Relaxed point defects in CuGePSe (R3m)

Each is one defect in a periodic cell, named by the atoms that it adds and removes. Nearby atoms may have rearranged, and its site needn't be the most stable one. Unless it was free, the lattice is the bulk crystal's, which may come from another functional.

One Se vacancy (Cu12Ge12P12Se11), relaxed in r2SCAN:
47
Lattice="-7.6908 2.2202 -6.3522 -1.9227 -7.7705 -6.3522 7.6908 4.4403 25.409" pbc="T T T"
Se -3.797 -6.611 -7.21
Se -5.821 -3.361 -7.169
Se -7.624 0.017 -7.21
Cu -3.883 -4.409 -6.321
Cu -5.76 -1.158 -6.321
P -3.856 -4.434 -4.131
P -5.768 -1.122 -4.131
Ge -1.938 -5.537 -3.158
Ge -3.831 -2.212 -3.183
Ge -5.764 1.09 -3.158
Se -1.949 -5.532 -0.804
Se -3.81 -2.2 -0.826
Se -5.766 1.078 -0.804
Cu -5.725 -3.305 0.014
Cu -1.87 -3.297 0.003
Cu -3.79 0.029 0.003
Cu -0.209 -0.121 0.102
P -1.914 -3.331 2.205
P -3.842 0.008 2.205
P 0.011 0.007 2.26
Ge -0.003 -4.489 3.134
Ge -3.889 2.242 3.134
Ge -1.935 -1.117 3.181
Se 0.016 -4.483 5.504
Se -1.924 -1.111 5.534
Se -3.874 2.255 5.504
Cu -0.012 -2.249 6.372
Cu -1.954 1.115 6.372
Cu 1.862 1.075 6.389
P 0.005 -2.13 8.582
P -1.842 1.069 8.582
P 1.833 1.058 8.598
Ge 1.894 -3.31 9.47
Ge -1.92 3.295 9.47
Ge -0.009 -0.005 9.988
Se 1.888 -3.345 11.842
Se -1.953 3.308 11.842
Cu 2.145 -1.254 12.794
Cu -0.013 2.484 12.794
P 1.913 -1.108 14.949
P -0.003 2.211 14.949
P 3.853 2.225 14.912
Ge 3.892 -2.198 15.827
Ge 0.042 4.47 15.827
Ge 1.931 1.115 15.882
Cu 5.752 3.321 19.049
P 5.775 3.334 21.252

One Cu vacancy (Cu11Ge12P12Se12), relaxed in r2SCAN:
47
Lattice="-7.6908 2.2202 -6.3522 -1.9227 -7.7705 -6.3522 7.6908 4.4403 25.409" pbc="T T T"
Se -3.689 -6.742 -7.151
Se -5.762 -3.327 -7.152
Se -7.683 0.176 -7.151
Cu -3.852 -4.517 -6.364
Cu -5.838 -1.078 -6.364
P -3.841 -4.451 -4.141
P -5.776 -1.101 -4.141
Ge -1.921 -5.584 -3.168
Ge -3.845 -2.22 -3.178
Ge -5.796 1.128 -3.168
Se -1.921 -5.516 -0.797
Se -3.839 -2.217 -0.807
Se -5.737 1.094 -0.797
Cu -1.846 -3.272 -0.004
Cu -3.757 0.037 -0.004
P -1.915 -3.315 2.215
P -3.829 -0.001 2.215
P 0 0 2.179
Ge 0 -4.441 3.177
Ge -1.889 -1.09 3.188
Ge -3.847 2.22 3.177
Se -0.022 -4.461 5.547
Se -3.874 2.211 5.547
Se -1.916 -1.106 5.558
Cu 0.014 -2.232 6.369
Cu -1.926 1.128 6.369
Cu 1.914 1.105 6.363
P -0.007 -2.222 8.584
P -1.928 1.105 8.584
P 1.914 1.105 8.576
Ge 1.924 -3.324 9.534
Ge -1.917 3.328 9.534
Ge -0.005 -0.003 9.584
Se 1.917 -3.329 11.903
Se -0.159 -0.092 11.911
Se -1.924 3.324 11.903
Cu 1.84 -1.074 12.7
Cu -0.01 2.13 12.7
Cu 3.848 2.222 12.717
P 1.91 -1.112 14.922
P -0.008 2.21 14.922
P 3.845 2.22 14.931
Ge 3.832 -2.216 15.932
Ge 1.912 1.104 15.886
Ge -0.003 4.427 15.932
Cu 5.768 3.33 19.076
P 5.772 3.333 21.289
